Relaxed crystal structures

Mg4Co7P6 (Im-3m), relaxed in r2SCAN:
{"group": "Im-3m", "cell": {"a": 7.424}, "sites": [["Mg", "8c", 0.25, 0.25, 0.25], ["Co", "2a", 0, 0, 0], ["Co", "12d", 0.25, 0, 0.5], ["P", "12e", 0.3232, 0, 0]]}

Mg4Co2Rh5P6 (I4/mmm), relaxed in r2SCAN:
{"group": "I4/mmm", "cell": {"a": 7.843, "c": 7.546}, "sites": [["Mg", "8f", 0.25, 0.25, 0.25], ["Rh", "2a", 0, 0, 0], ["Co", "4d", 0, 0.5, 0.25], ["Rh", "8j", 0.2484, 0.5, 0], ["P", "8i", 0.3259, 0, 0], ["P", "4e", 0, 0, 0.3173]]}

Mg4Co2Rh5As3P3 (P4/mmm), relaxed in r2SCAN:
{"group": "P4/mmm", "cell": {"a": 7.977, "c": 7.693}, "sites": [["Mg", "8r", 0.2393, 0.2393, 0.2388], ["Rh", "1a", 0, 0, 0], ["Rh", "1d", 0.5, 0.5, 0.5], ["Co", "4i", 0, 0.5, 0.2439], ["Rh", "4n", 0.2442, 0.5, 0], ["Rh", "4m", 0.2473, 0, 0.5], ["P", "4l", 0.3282, 0, 0], ["P", "2g", 0, 0, 0.3195], ["As", "4o", 0.1833, 0.5, 0.5], ["As", "2h", 0.5, 0.5, 0.187]]}

Mg4RuRh6P6 (Im-3m), relaxed in PBEsol:
{"group": "Im-3m", "cell": {"a": 7.79}, "sites": [["Mg", "8c", 0.25, 0.25, 0.25], ["Ru", "2a", 0, 0, 0], ["Rh", "12d", 0.25, 0, 0.5], ["P", "12e", 0.3156, 0, 0]]}

Mg4CoIr6P6 (Im-3m), relaxed in r2SCAN:
{"group": "Im-3m", "cell": {"a": 7.904}, "sites": [["Mg", "8c", 0.25, 0.25, 0.25], ["Co", "2a", 0, 0, 0], ["Ir", "12d", 0.25, 0, 0.5], ["P", "12e", 0.3193, 0, 0]]}

Mg3Co6IrZnP6 (R-3m), relaxed in r2SCAN:
{"group": "R-3m", "cell": {"a": 10.499, "c": 6.528}, "sites": [["Ir", "3a", 0, 0, 0], ["Zn", "3b", 0, 0, 0.5], ["Mg", "9d", 0.5, 0, 0.5], ["Co", "18g", 0.2475, 0, 0.5], ["P", "18h", 0.1094, -0.1094, 0.2178]]}

Mg4MnRh6P6 (Im-3m), relaxed in PBEsol:
{"group": "Im-3m", "cell": {"a": 7.755}, "sites": [["Mg", "8c", 0.25, 0.25, 0.25], ["Mn", "2a", 0, 0, 0], ["Rh", "12d", 0.25, 0, 0.5], ["P", "12e", 0.311, 0, 0]]}

Mg4MnRh6P6 (Im-3m), relaxed in r2SCAN:
{"group": "Im-3m", "cell": {"a": 7.953}, "sites": [["Mg", "8c", 0.25, 0.25, 0.25], ["Mn", "2a", 0, 0, 0], ["Rh", "12d", 0.25, 0, 0.5], ["P", "12e", 0.3291, 0, 0]]}

Mg3RuIr6ZnP6 (R-3m), relaxed in PBEsol:
{"group": "R-3m", "cell": {"a": 11.047, "c": 6.812}, "sites": [["Ru", "3a", 0, 0, 0], ["Zn", "3b", 0, 0, 0.5], ["Mg", "9d", 0.5, 0, 0.5], ["Ir", "18g", 0.2484, 0, 0.5], ["P", "18h", 0.105, -0.105, 0.2095]]}

Mg4FeRh6P6 (Im-3m), relaxed in r2SCAN:
{"group": "Im-3m", "cell": {"a": 7.787}, "sites": [["Mg", "8c", 0.25, 0.25, 0.25], ["Fe", "2a", 0, 0, 0], ["Rh", "12d", 0.25, 0, 0.5], ["P", "12e", 0.3123, 0, 0]]}

Mg4Rh6GaP6 (Im-3m), relaxed in PBEsol:
{"group": "Im-3m", "cell": {"a": 7.942}, "sites": [["Mg", "8c", 0.25, 0.25, 0.25], ["Ga", "2a", 0, 0, 0], ["Rh", "12d", 0.25, 0, 0.5], ["P", "12e", 0.3321, 0, 0]]}

CaMg3Rh7P6 (R-3m), relaxed in r2SCAN:
{"group": "R-3m", "cell": {"a": 11.25, "c": 6.804}, "sites": [["Rh", "3a", 0, 0, 0], ["Ca", "3b", 0, 0, 0.5], ["Mg", "9d", 0.5, 0, 0.5], ["Rh", "18g", 0.2535, 0, 0.5], ["P", "18h", 0.1082, -0.1082, 0.2108]]}

SrLaPt6P2 (P-4m2), relaxed in r2SCAN:
{"group": "P-4m2", "cell": {"a": 5.832, "c": 5.446}, "sites": [["La", "1a", 0, 0, 0], ["Sr", "1b", 0.5, 0.5, 0], ["Pt", "4i", 0.2427, 0.2427, 0.5], ["Pt", "2g", 0, 0.5, 0.1389], ["P", "2g", 0, 0.5, 0.7236]]}

SrLaPt6P2 (P4mm), relaxed in r2SCAN:
{"group": "P4mm", "cell": {"a": 5.819, "c": 5.425}, "sites": [["La", "1a", 0, 0, 0], ["Sr", "1b", 0.5, 0.5, -0.0058], ["Pt", "4d", 0.2494, 0.2494, 0.5023], ["Pt", "2c", 0.5, 0, 0.141], ["P", "2c", 0.5, 0, 0.7228]]}

SrLaPt6P2 (P4mm), relaxed in r2SCAN:
{"group": "P4mm", "cell": {"a": 4.106, "c": 10.858}, "sites": [["La", "1a", 0, 0, 0], ["Sr", "1b", 0.5, 0.5, 0.4986], ["Pt", "2c", 0.5, 0, 0.24], ["Pt", "2c", 0.5, 0, 0.7409], ["Pt", "1a", 0, 0, 0.4187], ["Pt", "1b", 0.5, 0.5, 0.9208], ["P", "1a", 0, 0, 0.6268], ["P", "1b", 0.5, 0.5, 0.1314]]}

SrLaPt6P2 (P4/nmm), relaxed in r2SCAN:
{"group": "P4/nmm", "origin": 1, "cell": {"a": 5.821, "c": 10.913}, "sites": [["La", "2a", 0, 0, 0], ["Sr", "2b", 0, 0, 0.5], ["Pt", "8j", 0.249, 0.251, 0.248], ["Pt", "2c", 0, 0.5, 0.0694], ["Pt", "2c", 0, 0.5, 0.5701], ["P", "2c", 0, 0.5, 0.364], ["P", "2c", 0, 0.5, 0.8609]]}

SrLaPt6P2 (P2/m), relaxed in r2SCAN:
{"group": "P2/m", "cell": {"a": 5.461, "b": 4.105, "c": 8.21, "beta": 90.77}, "sites": [["Sr", "1a", 0, 0, 0], ["La", "1c", 0, 0, 0.5], ["Pt", "1e", 0.5, 0.5, 0], ["Pt", "1h", 0.5, 0.5, 0.5], ["Pt", "2m", 0.488, 0, 0.2519], ["Pt", "2n", 0.1435, 0.5, 0.7443], ["P", "2n", 0.2724, 0.5, 0.247]]}
